Relaxed surfaces of Sc4GeS3 (I4/mmm)

Miller indices refer to the conventional cell with roughly a = 5.3 Å, c = 10.6 Å. A slab's termination, or an adsorbate's site, needn't be the most stable one. Unless it was free, the lattice is the bulk crystal's, which may come from another functional.

A (001) slab with S2Sc2 beyond the crystal's formula (Ge2S8Sc10), relaxed in r2SCAN:
20
Lattice="5.2893 0 0 0 5.2893 0 0 0 25.5349" pbc="T T F"
S 2.645 0 7.341
S 0 2.645 7.341
Sc 2.645 2.645 7.596
Sc 0 0 7.684
Sc 2.645 0 10.099
Sc 0 2.645 10.099
Ge 2.645 2.645 10.138
S 0 0 10.16
Sc 0 0 12.742
S 2.645 0 12.767
S 0 2.645 12.767
Sc 2.645 2.645 12.793
Ge 0 0 15.397
Sc 2.645 0 15.436
Sc 0 2.645 15.436
S 2.645 2.645 15.375
Sc 0 0 17.939
Sc 2.645 2.645 17.851
S 2.645 0 18.193
S 0 2.645 18.193

A (001) slab with S4Sc2 beyond the crystal's formula (Ge4S16Sc18), relaxed in r2SCAN:
38
Lattice="7.4803 0 0 0 7.4803 0 0 0 25.5349" pbc="T T F"
S 1.795 1.796 7.421
S 5.685 1.796 7.421
S 1.795 5.684 7.421
S 5.685 5.684 7.421
Sc 3.74 0 7.571
Sc 0 3.74 7.575
Sc 0 0 7.675
Ge 3.74 0 10.118
Sc 1.899 1.9 10.093
Sc 5.582 1.9 10.093
Ge 0 3.74 10.126
S 3.74 3.74 10.137
Sc 1.899 5.58 10.093
Sc 5.582 5.58 10.093
S 0 0 10.174
Sc 0 0 12.784
Sc 3.74 0 12.751
S 1.87 1.87 12.767
S 5.61 1.87 12.767
Sc 0 3.74 12.779
Sc 3.74 3.74 12.755
S 1.87 5.611 12.767
S 5.61 5.611 12.767
Ge 0 0 15.417
S 3.74 0 15.361
Sc 1.842 1.9 15.441
Sc 5.639 1.9 15.441
S 0 3.74 15.398
Ge 3.74 3.74 15.408
Sc 1.842 5.58 15.441
Sc 5.639 5.58 15.441
Sc 3.74 0 17.86
Sc 0 0 17.964
Sc 3.74 3.74 17.96
S 1.945 1.796 18.114
S 5.535 1.796 18.114
S 1.945 5.684 18.114
S 5.535 5.684 18.114

A (001) slab with GeSSc2 beyond the crystal's formula (Ge3S7Sc10), relaxed in r2SCAN:
20
Lattice="5.2893 0 0 0 5.2893 0 0 0 25.5016" pbc="T T F"
Ge 0 0 7.264
S 2.645 2.645 7.479
Sc 2.645 0 7.592
Sc 0 2.645 7.592
Sc 0 0 10.077
S 2.645 0 10.122
S 0 2.645 10.122
Sc 2.645 2.645 10.12
S 0 0 12.751
Sc 2.645 0 12.751
Sc 0 2.645 12.751
Ge 2.645 2.645 12.751
Sc 0 0 15.425
S 2.645 0 15.38
S 0 2.645 15.38
Sc 2.645 2.645 15.381
Sc 2.645 0 17.91
Sc 0 2.645 17.91
S 2.645 2.645 18.022
Ge 0 0 18.237
